Relaxed structures: Cs5CoSeO2

In Cs5CoSeO2, every Se atom was replaced by S or Te. Each began in the structure of Cs5CoSeO2, and the atoms and the lattice relaxed within its symmetry.

Cs5CoSeO2 (P4/mmm), spin-polarized, relaxed in PBEsol (ABINIT):
{"group": "P4/mmm", "cell": {"a": 5.807, "c": 9.267}, "sites": [["Co", "1b", 0, 0, 0.5], ["Cs", "1a", 0, 0, 0], ["Cs", "4i", 0, 0.5, 0.2687], ["O", "2g", 0, 0, 0.3144], ["Se", "1c", 0.5, 0.5, 0]]}

Cs5CoSeO2 (P4/mmm), spin-polarized, relaxed in LDA+U (VASP):
{"group": "P4/mmm", "cell": {"a": 5.692, "c": 9.196}, "sites": [["Co", "1b", 0, 0, 0.5], ["Cs", "1a", 0, 0, 0], ["Cs", "4i", 0, 0.5, 0.2643], ["O", "2g", 0, 0, 0.3132], ["Se", "1c", 0.5, 0.5, 0]]}

Cs5CoSeO2 (P4/mmm), spin-polarized, relaxed in MS1 (VASP):
{"group": "P4/mmm", "cell": {"a": 5.963, "c": 9.503}, "sites": [["Co", "1b", 0, 0, 0.5], ["Cs", "1a", 0, 0, 0], ["Cs", "4i", 0, 0.5, 0.2693], ["O", "2g", 0, 0, 0.3158], ["Se", "1c", 0.5, 0.5, 0]]}

Cs5CoSO2 (P4/mmm), spin-polarized, unstable to distortion according to a learned potential, relaxed in LDA+U (VASP):
{"group": "P4/mmm", "cell": {"a": 5.641, "c": 9.162}, "sites": [["Co", "1b", 0, 0, 0.5], ["Cs", "1a", 0, 0, 0], ["Cs", "4i", 0, 0.5, 0.2583], ["O", "2g", 0, 0, 0.3126], ["S", "1c", 0.5, 0.5, 0]]}

Cs5CoSO2 (P4/mmm), spin-polarized, unstable to distortion according to a learned potential, relaxed in r2SCAN (GPAW):
{"group": "P4/mmm", "cell": {"a": 5.851, "c": 9.395}, "sites": [["Co", "1b", 0, 0, 0.5], ["Cs", "1a", 0, 0, 0], ["Cs", "4i", 0, 0.5, 0.2629], ["O", "2g", 0, 0, 0.3143], ["S", "1c", 0.5, 0.5, 0]]}

Cs5CoSO2 (P4/mmm), spin-polarized, unstable to distortion according to a learned potential, relaxed in MS1 (VASP):
{"group": "P4/mmm", "cell": {"a": 5.914, "c": 9.438}, "sites": [["Co", "1b", 0, 0, 0.5], ["Cs", "1a", 0, 0, 0], ["Cs", "4i", 0, 0.5, 0.2642], ["O", "2g", 0, 0, 0.3145], ["S", "1c", 0.5, 0.5, 0]]}
